Relaxed structures from a DFT study of these cases:
- dimethylbis(methylcyclopentadienyl)hafnium adsorbed on a full inhibitor layer of (dimethylamino)trimethylsilane (bound by SiMe3(NMe2) + H* → SiC3H9* + C2H7N; 2.5 per nm²) on amorphous HfO2 with 6.7 OH per nm²
- the reaction O-H* + Hf(MeCp)2Me2 → O-Hf(MeCp)2Me* + CH4 (Hf(MeCp)2Me2 = dimethylbis(methylcyclopentadienyl)hafnium) at a full inhibitor layer of (dimethylamino)trimethylsilane (bound by SiMe3(NMe2) + H* → SiC3H9* + C2H7N; 2.5 per nm²) on amorphous HfO2 with 6.7 OH per nm²
- the reaction O-[C3H9Si]* + Hf(MeCp)2Me2 → O-Hf(MeCp)2Me* + [C3H9Si]Me (Hf(MeCp)2Me2 = dimethylbis(methylcyclopentadienyl)hafnium) at a full inhibitor layer of (dimethylamino)trimethylsilane (bound by SiMe3(NMe2) + H* → SiC3H9* + C2H7N; 2.5 per nm²) on amorphous HfO2 with 6.7 OH per nm²
- the reaction O-H* + Hf(MeCp)2Me2 → O-Hf(MeCp)Me2* + MeCpH (Hf(MeCp)2Me2 = dimethylbis(methylcyclopentadienyl)hafnium) at a full inhibitor layer of (dimethylamino)trimethylsilane (bound by SiMe3(NMe2) + H* → SiC3H9* + C2H7N; 2.5 per nm²) on amorphous HfO2 with 6.7 OH per nm²
- dimethylbis(methylcyclopentadienyl)hafnium adsorbed on a full inhibitor layer of (dimethylamino)trimethylsilane (bound by SiMe3(NMe2) + H* → SiC3H9* + C2H7N; 2.5 per nm²), less one molecule per cell, on amorphous HfO2 with 6.7 OH per nm²
- the reaction O-H* + Hf(MeCp)2Me2 → O-Hf(MeCp)2Me* + CH4 (Hf(MeCp)2Me2 = dimethylbis(methylcyclopentadienyl)hafnium) at a full inhibitor layer of (dimethylamino)trimethylsilane (bound by SiMe3(NMe2) + H* → SiC3H9* + C2H7N; 2.5 per nm²), less one molecule per cell, on amorphous HfO2 with 6.7 OH per nm²
- the reaction O-H* + Hf(MeCp)2Me2 → O-Hf(MeCp)Me2* + MeCpH (Hf(MeCp)2Me2 = dimethylbis(methylcyclopentadienyl)hafnium) at a full inhibitor layer of (dimethylamino)trimethylsilane (bound by SiMe3(NMe2) + H* → SiC3H9* + C2H7N; 2.5 per nm²), less one molecule per cell, on amorphous HfO2 with 6.7 OH per nm²
- the reaction O-[C3H9Si]* + Hf(MeCp)2Me2 → O-Hf(MeCp)2Me* + [C3H9Si]Me (Hf(MeCp)2Me2 = dimethylbis(methylcyclopentadienyl)hafnium) at a full inhibitor layer of (dimethylamino)trimethylsilane (bound by SiMe3(NMe2) + H* → SiC3H9* + C2H7N; 2.5 per nm²), less one molecule per cell, on amorphous HfO2 with 6.7 OH per nm²

They can include metastable forms and reference structures, such as a clean host or a free molecule. Learned potentials proposed many of the starting structures, and made any amorphous part.

A slab (C22H54Hf29O63Si3), relaxed in r2SCAN+rVV10 with the first 49 atoms held:
171
Lattice="11.0452 0 0 -0.3012 10.8186 0 0 0 32.5" pbc="T T F"
H 3.936 6.808 6
O 4.147 7.473 6.655
H 0.503 1.544 7.021
H 2.618 3.776 7.005
O 1.034 0.885 7.479
O 1.971 3.436 7.627
H 6.892 8.544 7.691
O 1.544 9.102 7.869
O 9.528 8.735 8.066
Hf 3.057 7.979 8.209
H 4.377 10.627 8.22
O 2.018 6.307 8.3
O 4.565 9.685 8.312
O 6.901 8.257 8.61
Hf -0.088 9.996 8.559
O 10.165 4.413 8.75
Hf 2.333 1.742 8.914
O 4.261 1.958 8.916
Hf 1.026 4.792 8.981
H 6.879 6.044 8.958
O 9.872 0.572 9.287
O 6.962 5.309 9.578
O 7.571 2.533 9.751
Hf 8.725 8.243 9.782
O 1.72 0.124 9.932
Hf 5.617 9.168 10.042
O 1.548 3.061 10.13
Hf 8.717 4.309 10.109
O 3.958 7.954 10.117
Hf 5.618 2.347 10.356
O 9.403 6.454 10.389
O 10.53 9.066 10.431
O 5.564 0.263 10.567
Hf 8.797 1.012 10.78
O 7.66 9.826 10.836
O 0.983 5.385 10.872
O 5.046 4.194 10.951
O 6.887 7.56 10.973
O 9.74 2.813 11.216
Hf 6.206 5.764 11.69
O 1.466 8.172 11.661
Hf 0.733 10.249 11.7
Hf -0.152 6.857 11.828
Hf 0.517 3.438 11.92
O 7.726 4.499 11.956
O 4.279 2.079 12.061
O 6.846 1.814 12.203
Hf 3.387 7.977 12.179
O 5.192 9.052 12.168
O 9.984 0.187 12.238
O 1.006 1.509 12.357
O 4.136 6.118 12.374
Hf 5.192 0.307 12.637
O 10.285 5.038 12.589
O 2.782 10.198 12.561
Hf 4.031 3.934 12.773
O 9.365 8.118 12.789
Hf 7.335 8.642 12.801
O 2.074 4.086 13.236
O 6.724 6.846 13.467
O 6.677 10.444 13.542
Hf 7.445 3.185 13.596
O 5.774 4.333 13.572
O 0.425 9.903 13.729
O 0.388 6.919 13.868
Hf 10.727 1.047 13.966
O -0.08 3.129 14.214
O 3.004 8.149 14.247
O 8.811 1.733 14.28
O 4.425 0.2 14.521
Hf 10.315 5.159 14.559
Hf 10.071 8.591 14.722
Hf 2.251 10.139 14.725
O 8.346 4.659 14.846
O 3.828 2.999 14.854
O 7.873 8.688 14.927
O 1.534 1.194 15.04
O 6.468 1.961 14.984
Hf 1.842 3.216 15.145
Hf 7.85 0.185 15.19
H 5.445 5.011 15.202
Hf 1.866 6.986 15.426
O 9.555 10.518 15.351
Hf 7.469 6.494 15.453
O 0.968 5.067 15.648
O 9.556 6.804 15.557
O 0.959 8.678 15.904
Hf 4.817 1.576 15.965
O 5.726 5.431 16.04
O 3.382 0.058 16.662
O 3.214 6.32 16.652
H 5.421 8.259 16.738
O 6.531 0.261 16.809
H 10.538 2.033 16.926
O 2.455 3.417 17.176
H 0.585 0.718 17.382
O 7.553 6.841 17.367
H 2.85 0.021 17.464
O 4.972 2.889 17.605
H 8.251 3.851 17.644
H 8.55 9.068 17.607
C 0.158 1.663 17.716
Hf 4.144 4.941 17.723
C 5.187 8.658 17.727
H 4.171 9.043 17.671
H 5.881 2.945 17.931
H 6.85 6.469 17.926
H 10.568 4.55 17.993
H 2.475 7.935 18.116
Si 6.314 10.062 18.149
H 7.494 2.411 18.338
Si 1.356 2.957 18.355
H 5.213 7.83 18.436
C 8.109 9.644 18.42
H 10.548 1.449 18.568
C 7.969 3.367 18.585
H 8.699 10.549 18.592
C 0.267 4.409 18.781
H 0.86 5.317 18.845
O 5.825 5.281 18.782
H 8.888 3.097 19.11
H 0.026 7.376 19.093
C 2.083 8.253 19.067
H 2.864 1.288 19.326
H 8.195 9.011 19.309
O 3.162 5.415 19.363
H 5.06 0.65 19.531
H 8.742 6.3 19.556
C 0.817 7.906 19.607
C 6.043 0.191 19.652
C 2.323 2.148 19.73
H 10.767 4.285 19.718
Si 6.987 4.56 19.675
H 6.752 0.984 19.898
C 2.78 8.983 20.048
H 3.782 9.364 19.968
H 3.054 2.825 20.175
C 8.175 5.823 20.359
H 1.674 1.765 20.522
H 5.229 7.609 20.472
H 5.697 10.343 20.519
H 5.434 2.941 20.769
Hf 2.628 6.607 20.843
H 7.626 6.596 20.903
C 0.711 8.473 20.9
C 6.25 3.591 21.095
H 8.873 5.349 21.055
C 1.942 9.099 21.186
H 1.228 3.828 21.257
C 4.723 7.242 21.369
H 9.792 7.778 21.42
H 7.006 2.96 21.572
H 10.044 9.506 21.616
H 5.305 6.391 21.731
C 10.519 8.527 21.732
H 5.858 4.267 21.857
C 1.596 4.582 21.928
H -0.142 5.953 22.12
H 4.785 8.03 22.127
H 2.194 9.605 22.108
H 3.683 3.921 22.32
C 0.879 5.714 22.37
C 2.889 4.634 22.487
H 10.721 8.395 22.797
C 1.736 6.457 23.221
C 2.977 5.787 23.307
H 1.489 7.374 23.735
H 5.061 5.784 23.837
C 4.104 6.142 24.216
H 4.181 7.219 24.364
H 3.945 5.683 25.196

A slab (C20H50Hf29O63Si2), relaxed in r2SCAN+rVV10 with the first 49 atoms held:
164
Lattice="11.0452 0 0 -0.3012 10.8186 0 0 0 32.5" pbc="T T F"
H 3.936 6.808 6
O 4.147 7.473 6.655
H 0.503 1.544 7.021
H 2.618 3.776 7.005
O 1.034 0.885 7.479
O 1.971 3.436 7.627
H 6.892 8.544 7.691
O 1.544 9.102 7.869
O 9.528 8.735 8.066
Hf 3.057 7.979 8.209
H 4.377 10.627 8.22
O 2.018 6.307 8.3
O 4.565 9.685 8.312
O 6.901 8.257 8.61
Hf -0.088 9.996 8.559
O 10.165 4.413 8.75
Hf 2.333 1.742 8.914
O 4.261 1.958 8.916
Hf 1.026 4.792 8.981
H 6.879 6.044 8.958
O 9.872 0.572 9.287
O 6.962 5.309 9.578
O 7.571 2.533 9.751
Hf 8.725 8.243 9.782
O 1.72 0.124 9.932
Hf 5.617 9.168 10.042
O 1.548 3.061 10.13
Hf 8.717 4.309 10.109
O 3.958 7.954 10.117
Hf 5.618 2.347 10.356
O 9.403 6.454 10.389
O 10.53 9.066 10.431
O 5.564 0.263 10.567
Hf 8.797 1.012 10.78
O 7.66 9.826 10.836
O 0.983 5.385 10.872
O 5.046 4.194 10.951
O 6.887 7.56 10.973
O 9.74 2.813 11.216
Hf 6.206 5.764 11.69
O 1.466 8.172 11.661
Hf 0.733 10.249 11.7
Hf -0.152 6.857 11.828
Hf 0.517 3.438 11.92
O 7.726 4.499 11.956
O 4.279 2.079 12.061
O 6.846 1.814 12.203
Hf 3.387 7.977 12.179
O 5.192 9.052 12.168
O 9.958 0.168 12.264
O 0.985 1.48 12.337
O 4.181 6.115 12.342
O 2.79 10.177 12.544
Hf 5.161 0.3 12.628
O 10.294 5.041 12.595
Hf 7.391 8.699 12.742
Hf 4.041 3.987 12.795
O 9.406 8.097 12.792
O 2.092 3.904 13.151
O 6.746 6.888 13.474
O 6.701 10.464 13.475
Hf 7.489 3.138 13.603
O 5.796 4.277 13.615
O 0.445 9.906 13.73
O 0.376 6.885 13.922
Hf 10.794 1.068 13.987
O -0.062 3.161 14.213
O 3.008 8.105 14.236
O 8.869 1.739 14.257
O 4.443 0.113 14.519
Hf 10.222 5.164 14.579
Hf 2.25 10.073 14.75
O 8.28 4.704 14.813
Hf 10.155 8.601 14.762
O 7.946 8.774 14.839
H 5.8 4.876 14.948
O 3.201 5.202 15.041
Hf 7.916 0.142 15.127
O 1.579 1.231 15.065
O 6.568 1.874 15.076
Hf 1.863 3.338 15.138
O 3.919 2.854 15.159
Hf 7.412 6.702 15.376
Hf 1.921 6.804 15.382
O 9.632 10.533 15.403
O 9.447 6.845 15.63
O 0.75 5.06 15.8
O 5.878 5.318 15.873
O 0.992 8.624 15.864
Hf 4.914 1.342 16.033
O 3.122 10.667 16.689
O 6.238 10.706 16.676
Hf 4.178 4.679 16.819
O 6.563 7.722 16.91
H 6.112 9.762 16.902
H 0.038 1.682 17.083
H 10.229 3.239 17.215
O 2.396 3.542 17.212
O 3.001 6.504 17.152
H 5.935 7.227 17.452
H 2.539 10.643 17.453
O 5.034 2.778 17.566
C 10.841 2.512 17.756
H 3.072 6.927 18.01
H 7.658 4.09 18.125
H 9.944 10.584 18.104
H 8.016 5.81 18.343
H 5.473 2.785 18.421
Si 1.351 3.273 18.468
H 8.041 8.726 18.523
H 10.224 2.097 18.555
O 4.89 5.388 18.553
H 7.989 1.047 18.678
H 0.496 5.588 18.709
C 7.699 4.899 18.862
C 9.967 9.812 18.858
H 2.49 1.165 19.07
C 8.96 8.839 19.083
H 5.941 9.568 19.11
C 0.978 4.86 19.366
H 4.763 10.802 19.532
C 2.186 2.063 19.615
H 8.48 4.653 19.585
Si 6.039 5.164 19.695
C 7.884 1.051 19.754
H 1.902 5.301 19.751
C -0.022 9.561 19.762
H 0.881 10.144 19.863
C 5.586 10.196 19.928
H 3.091 2.499 20.045
C 9.415 7.989 20.119
H 0.319 4.685 20.222
H 6.456 7.546 20.263
H 1.538 1.752 20.437
H 9.421 2.518 20.435
H 5.636 2.719 20.355
C 6.961 0.256 20.484
H 8.878 7.151 20.535
C 10.689 8.429 20.547
C 8.627 1.827 20.673
H 5.176 9.548 20.703
C 5.605 3.716 20.803
C 6.106 6.662 20.798
Hf 9.006 10.276 21.111
H 4.607 3.86 21.226
H 5.114 6.885 21.202
H 1.358 7.311 21.165
H 6.311 3.679 21.637
H 6.775 6.502 21.646
C 0.486 7.8 21.606
C 7.146 0.559 21.856
C 8.17 1.52 21.974
H 0.105 1.468 22.083
H -0.075 7.04 22.15
C 10.963 0.413 22.305
H 0.851 8.532 22.329
H 0.583 10.722 22.308
H 7.322 8.487 22.589
H 6.592 0.116 22.669
C 8.291 8.959 22.781
H 8.558 1.931 22.894
H 8.998 8.159 23.02
H 10.586 0.391 23.337
H 8.168 9.57 23.682

A slab (C20H50Hf29O63Si2), relaxed in r2SCAN+rVV10 with the first 49 atoms held:
164
Lattice="11.0452 0 0 -0.3012 10.8186 0 0 0 32.5" pbc="T T F"
H 3.936 6.808 6
O 4.147 7.473 6.655
H 0.503 1.544 7.021
H 2.618 3.776 7.005
O 1.034 0.885 7.479
O 1.971 3.436 7.627
H 6.892 8.544 7.691
O 1.544 9.102 7.869
O 9.528 8.735 8.066
Hf 3.057 7.979 8.209
H 4.377 10.627 8.22
O 2.018 6.307 8.3
O 4.565 9.685 8.312
O 6.901 8.257 8.61
Hf -0.088 9.996 8.559
O 10.165 4.413 8.75
Hf 2.333 1.742 8.914
O 4.261 1.958 8.916
Hf 1.026 4.792 8.981
H 6.879 6.044 8.958
O 9.872 0.572 9.287
O 6.962 5.309 9.578
O 7.571 2.533 9.751
Hf 8.725 8.243 9.782
O 1.72 0.124 9.932
Hf 5.617 9.168 10.042
O 1.548 3.061 10.13
Hf 8.717 4.309 10.109
O 3.958 7.954 10.117
Hf 5.618 2.347 10.356
O 9.403 6.454 10.389
O 10.53 9.066 10.431
O 5.564 0.263 10.567
Hf 8.797 1.012 10.78
O 7.66 9.826 10.836
O 0.983 5.385 10.872
O 5.046 4.194 10.951
O 6.887 7.56 10.973
O 9.74 2.813 11.216
Hf 6.206 5.764 11.69
O 1.466 8.172 11.661
Hf 0.733 10.249 11.7
Hf -0.152 6.857 11.828
Hf 0.517 3.438 11.92
O 7.726 4.499 11.956
O 4.279 2.079 12.061
O 6.846 1.814 12.203
Hf 3.387 7.977 12.179
O 5.192 9.052 12.168
O 9.959 0.168 12.266
O 0.986 1.483 12.342
O 4.181 6.115 12.347
O 2.789 10.182 12.546
Hf 5.158 0.299 12.631
O 10.293 5.04 12.596
Hf 7.391 8.703 12.736
Hf 4.047 3.977 12.814
O 9.407 8.097 12.786
O 2.089 3.925 13.148
O 6.751 6.891 13.471
O 6.703 10.465 13.471
Hf 7.488 3.141 13.601
O 5.802 4.291 13.633
O 0.448 9.907 13.73
O 0.374 6.884 13.918
Hf 10.793 1.068 13.992
O -0.06 3.161 14.217
O 3.005 8.107 14.234
O 8.87 1.744 14.265
O 4.456 0.08 14.527
Hf 10.224 5.162 14.58
Hf 10.155 8.605 14.749
O 8.281 4.71 14.817
O 7.953 8.776 14.827
Hf 2.25 10.079 14.758
H 5.802 4.895 14.988
Hf 7.913 0.144 15.125
O 1.574 1.227 15.07
O 6.564 1.868 15.056
O 3.908 2.827 15.081
Hf 1.866 3.338 15.132
O 3.203 5.196 15.062
Hf 7.424 6.712 15.367
Hf 1.922 6.804 15.365
O 9.631 10.532 15.402
O 9.456 6.85 15.631
O 0.751 5.057 15.805
O 5.879 5.349 15.907
O 0.989 8.622 15.868
Hf 4.907 1.361 16.018
O 3.111 10.709 16.702
O 6.242 10.716 16.685
Hf 4.172 4.708 16.851
O 6.608 7.763 16.899
H 6.132 9.769 16.911
O 3.017 6.566 17.128
O 2.42 3.526 17.197
H 10.375 2.95 17.29
H 0.237 1.431 17.371
H 5.984 7.273 17.443
H 2.51 10.772 17.45
O 5.072 2.821 17.514
C -0.041 2.326 17.935
H 3.038 7.03 17.967
H 9.409 10.185 18.196
H 5.604 2.858 18.316
Si 1.456 3.281 18.527
H 0.374 5.503 18.539
H 7.788 1.144 18.569
H 10.337 8.747 18.594
O 4.725 5.287 18.662
H 10.386 2.007 18.777
H 4.709 8.38 18.905
C 9.985 9.705 18.99
H 7.476 6.766 19.222
H -0.179 10.32 19.184
C 0.928 4.907 19.267
H 2.721 1.318 19.423
H 7.122 9.262 19.431
C 7.426 1.534 19.509
H 1.796 5.485 19.596
C 2.493 2.335 19.755
H 7.362 5.099 19.792
C 4.448 7.87 19.838
H 3.446 2.857 19.881
H 8.793 3.236 19.942
H 3.354 7.821 19.902
H 5.702 0.184 19.955
Si 5.186 6.137 19.974
C 7.049 6.125 19.997
H 0.29 4.744 20.141
C 6.321 1.023 20.244
C 7.945 2.635 20.228
C 9.175 9.496 20.227
C 7.783 9.266 20.286
H 2.006 2.269 20.73
H 4.767 8.515 20.659
H 0.01 1.349 20.805
H 7.478 6.43 20.952
C 6.161 1.796 21.418
C 7.18 2.784 21.405
H 3.41 5.324 21.517
C 4.503 5.357 21.526
Hf 8.404 0.57 21.572
H 4.869 4.335 21.632
C 7.422 9.03 21.636
C 9.673 9.396 21.554
C 10.414 1.561 21.663
H 10.365 2.648 21.779
H 10.704 9.535 21.843
H 6.429 8.83 22.01
H 4.19 2.168 22.157
H 7.349 3.518 22.18
C 5.093 1.624 22.446
H 4.812 5.912 22.416
C 8.599 9.092 22.417
H 10.935 1.159 22.542
H 4.815 0.575 22.56
H 5.413 1.999 23.418
H 8.656 8.963 23.486
C 7.964 0.779 23.762
H 7.112 0.184 24.106
H 7.774 1.816 24.056
H 8.834 0.433 24.332

A slab (C20H50Hf29O63Si2), relaxed in r2SCAN+rVV10 with the first 49 atoms held:
164
Lattice="11.0452 0 0 -0.3012 10.8186 0 0 0 32.5" pbc="T T F"
H 3.936 6.808 6
O 4.147 7.473 6.655
H 0.503 1.544 7.021
H 2.618 3.776 7.005
O 1.034 0.885 7.479
O 1.971 3.436 7.627
H 6.892 8.544 7.691
O 1.544 9.102 7.869
O 9.528 8.735 8.066
Hf 3.057 7.979 8.209
H 4.377 10.627 8.22
O 2.018 6.307 8.3
O 4.565 9.685 8.312
O 6.901 8.257 8.61
Hf -0.088 9.996 8.559
O 10.165 4.413 8.75
Hf 2.333 1.742 8.914
O 4.261 1.958 8.916
Hf 1.026 4.792 8.981
H 6.879 6.044 8.958
O 9.872 0.572 9.287
O 6.962 5.309 9.578
O 7.571 2.533 9.751
Hf 8.725 8.243 9.782
O 1.72 0.124 9.932
Hf 5.617 9.168 10.042
O 1.548 3.061 10.13
Hf 8.717 4.309 10.109
O 3.958 7.954 10.117
Hf 5.618 2.347 10.356
O 9.403 6.454 10.389
O 10.53 9.066 10.431
O 5.564 0.263 10.567
Hf 8.797 1.012 10.78
O 7.66 9.826 10.836
O 0.983 5.385 10.872
O 5.046 4.194 10.951
O 6.887 7.56 10.973
O 9.74 2.813 11.216
Hf 6.206 5.764 11.69
O 1.466 8.172 11.661
Hf 0.733 10.249 11.7
Hf -0.152 6.857 11.828
Hf 0.517 3.438 11.92
O 7.726 4.499 11.956
O 4.279 2.079 12.061
O 6.846 1.814 12.203
Hf 3.387 7.977 12.179
O 5.192 9.052 12.168
O 9.959 0.175 12.264
O 4.179 6.114 12.343
O 0.99 1.486 12.352
O 2.785 10.173 12.536
Hf 5.169 0.303 12.625
O 10.293 5.042 12.595
Hf 7.382 8.701 12.745
Hf 4.041 3.979 12.806
O 9.399 8.096 12.787
O 2.085 3.93 13.156
O 6.74 6.889 13.471
O 6.7 10.464 13.492
Hf 7.49 3.135 13.603
O 5.801 4.279 13.615
O 0.444 9.913 13.729
O 0.372 6.893 13.921
Hf 10.79 1.069 13.998
O -0.069 3.165 14.222
O 3.004 8.114 14.24
O 8.865 1.734 14.279
O 4.424 0.126 14.496
Hf 10.225 5.165 14.577
Hf 10.147 8.598 14.742
Hf 2.249 10.072 14.745
O 8.282 4.707 14.812
O 7.943 8.766 14.842
H 5.796 4.858 14.963
O 1.555 1.239 15.105
O 6.558 1.878 15.063
O 3.899 2.859 15.103
Hf 1.86 3.343 15.14
O 3.214 5.229 15.067
Hf 7.909 0.138 15.152
Hf 7.414 6.684 15.369
Hf 1.922 6.808 15.389
O 9.629 10.522 15.399
O 9.452 6.846 15.644
O 0.762 5.073 15.782
O 5.882 5.297 15.886
O 0.98 8.632 15.861
Hf 4.898 1.355 16.008
O 3.153 10.647 16.673
O 6.185 10.735 16.667
Hf 4.171 4.706 16.844
O 6.597 7.675 16.92
H 6.06 9.817 16.967
O 2.386 3.551 17.215
O 2.984 6.521 17.184
H 10.366 2.903 17.389
O 4.985 2.786 17.54
H 6 7.172 17.488
H 2.627 10.663 17.477
H 10.595 4.579 17.917
H 8.297 9.026 17.902
H 10.516 0.097 17.978
H 2.964 6.953 18.043
H 0.847 9.114 18.117
H 1.474 0.811 18.234
C 10.736 3.536 18.205
H 5.504 2.813 18.349
H 10.13 7.13 18.304
H 7.926 5.013 18.495
Si 1.496 3.244 18.579
O 4.924 5.346 18.586
C 8.441 9.771 18.673
C 9.447 10.772 18.721
C 1.841 1.464 19.03
C 0.674 8.527 19.006
H 2.921 1.323 19.14
H 10.106 3.336 19.073
C 10.783 7.466 19.098
H 7.783 6.641 19.166
C 7.646 5.582 19.39
H 6.3 8.241 19.584
H 5.472 9.793 19.624
H 1.964 5.394 19.746
H 6.687 2.686 19.791
C 7.587 9.942 19.791
C 9.539 0.716 19.893
Si 5.903 5.111 19.87
H 1.364 1.151 19.96
C 2.042 4.332 19.985
C 6.308 9.225 20.05
H 8.35 5.309 20.18
H 10.155 1.523 20.252
H 3.073 4.121 20.27
C 1.337 8.627 20.252
C 6.022 3.303 20.409
C -0.166 6.922 20.402
H 5.057 2.797 20.501
H 2.09 9.356 20.518
C 8.405 0.194 20.554
Hf 9.939 9.243 20.606
H 10.3 6.099 20.791
H 1.409 4.145 20.858
H 4.83 7.022 21.051
C 0.827 7.63 21.119
H 6.119 9.106 21.117
C 5.222 6.045 21.34
H 6.473 3.294 21.406
H 8.006 0.541 21.497
H 7.955 7.401 21.536
H 4.398 5.482 21.786
H 0.974 0.318 21.927
C 8.632 8.106 22.028
H 5.976 6.201 22.115
C -0.165 10.495 22.218
H 1.92 6.427 22.5
C 1.303 7.33 22.501
H 8.007 8.802 22.6
H 10.433 0.323 22.688
H 9.227 7.531 22.745
H 1.911 8.145 22.894
H 0.217 9.822 22.993
H 0.474 7.159 23.191

A slab (C6H30Hf28O63Si2), relaxed in r2SCAN+rVV10 with the first 49 atoms held:
129
Lattice="11.0452 0 0 -0.3012 10.8186 0 0 0 30" pbc="T T F"
H 3.936 6.808 6
O 4.147 7.473 6.655
H 0.503 1.544 7.021
H 2.618 3.776 7.005
O 1.034 0.885 7.479
O 1.971 3.436 7.627
H 6.892 8.544 7.691
O 1.544 9.102 7.87
O 9.528 8.735 8.066
Hf 3.057 7.979 8.209
H 4.377 10.627 8.22
O 2.018 6.307 8.3
O 4.565 9.685 8.312
O 6.901 8.257 8.61
Hf -0.088 9.996 8.559
O 10.165 4.413 8.75
Hf 2.333 1.742 8.914
O 4.261 1.958 8.916
Hf 1.026 4.792 8.981
H 6.879 6.044 8.958
O 9.872 0.572 9.287
O 6.962 5.309 9.578
O 7.571 2.533 9.751
Hf 8.725 8.243 9.782
O 1.72 0.124 9.932
Hf 5.617 9.168 10.042
O 1.548 3.061 10.13
Hf 8.717 4.309 10.109
O 3.958 7.954 10.117
Hf 5.618 2.347 10.356
O 9.403 6.454 10.389
O 10.53 9.066 10.431
O 5.564 0.263 10.567
Hf 8.797 1.012 10.78
O 7.66 9.826 10.836
O 0.983 5.385 10.872
O 5.046 4.194 10.951
O 6.887 7.56 10.973
O 9.74 2.813 11.216
Hf 6.206 5.764 11.69
O 1.466 8.172 11.661
Hf 0.733 10.249 11.7
Hf -0.152 6.857 11.828
Hf 0.517 3.438 11.92
O 7.726 4.499 11.956
O 4.279 2.079 12.061
O 6.846 1.814 12.203
Hf 3.387 7.977 12.179
O 5.192 9.052 12.168
O 9.959 0.169 12.264
O 0.985 1.483 12.341
O 4.176 6.115 12.341
O 2.792 10.179 12.546
Hf 5.161 0.299 12.63
O 10.295 5.041 12.595
Hf 7.387 8.703 12.741
Hf 4.038 3.983 12.794
O 9.406 8.097 12.787
O 2.087 3.913 13.157
O 6.745 6.89 13.469
O 6.697 10.465 13.484
Hf 7.489 3.136 13.602
O 5.795 4.28 13.606
O 0.448 9.909 13.73
O 0.379 6.885 13.921
Hf 10.792 1.069 13.992
O -0.065 3.162 14.22
O 3.006 8.109 14.24
O 8.865 1.735 14.263
O 4.444 0.112 14.523
Hf 10.221 5.163 14.58
Hf 10.15 8.603 14.75
O 8.281 4.702 14.811
O 7.948 8.774 14.831
Hf 2.249 10.081 14.755
H 5.793 4.88 14.926
Hf 7.912 0.141 15.14
O 1.574 1.235 15.07
O 6.562 1.88 15.069
O 3.912 2.859 15.138
Hf 1.862 3.341 15.145
O 3.197 5.212 15.055
Hf 7.412 6.704 15.371
Hf 1.915 6.811 15.381
O 9.63 10.528 15.397
O 9.451 6.848 15.627
O 0.747 5.06 15.807
O 5.872 5.321 15.852
O 0.988 8.628 15.868
Hf 4.908 1.358 16.03
O 3.107 10.704 16.697
O 6.228 10.733 16.691
Hf 4.181 4.712 16.821
O 6.572 7.722 16.892
H 6.117 9.8 16.96
H 10.313 2.991 17.193
O 2.404 3.539 17.222
O 2.991 6.514 17.165
H 0.129 1.452 17.383
H 5.936 7.242 17.438
H 2.503 10.754 17.442
O 5.033 2.814 17.558
H 7.625 4.112 17.835
C 10.91 2.388 17.885
H 3.102 6.977 17.998
H 8.259 5.731 18.149
H 5.562 2.846 18.358
Si 1.374 3.306 18.5
O 4.982 5.464 18.51
H 0.405 5.578 18.523
C 7.807 4.851 18.621
H 10.258 2.135 18.726
H 8.561 4.441 19.299
C 0.888 4.935 19.262
H 2.623 1.322 19.35
Si 6.241 5.326 19.543
H 1.761 5.46 19.656
H 6.704 7.748 19.701
C 2.275 2.271 19.766
H 3.154 2.805 20.136
H 0.192 4.784 20.091
H 5.805 2.987 20.426
C 6.525 6.946 20.422
H 1.636 2.046 20.624
C 5.846 4.007 20.821
H 5.667 7.227 21.037
H 7.401 6.89 21.075
H 4.878 4.211 21.286
H 6.596 4.003 21.616
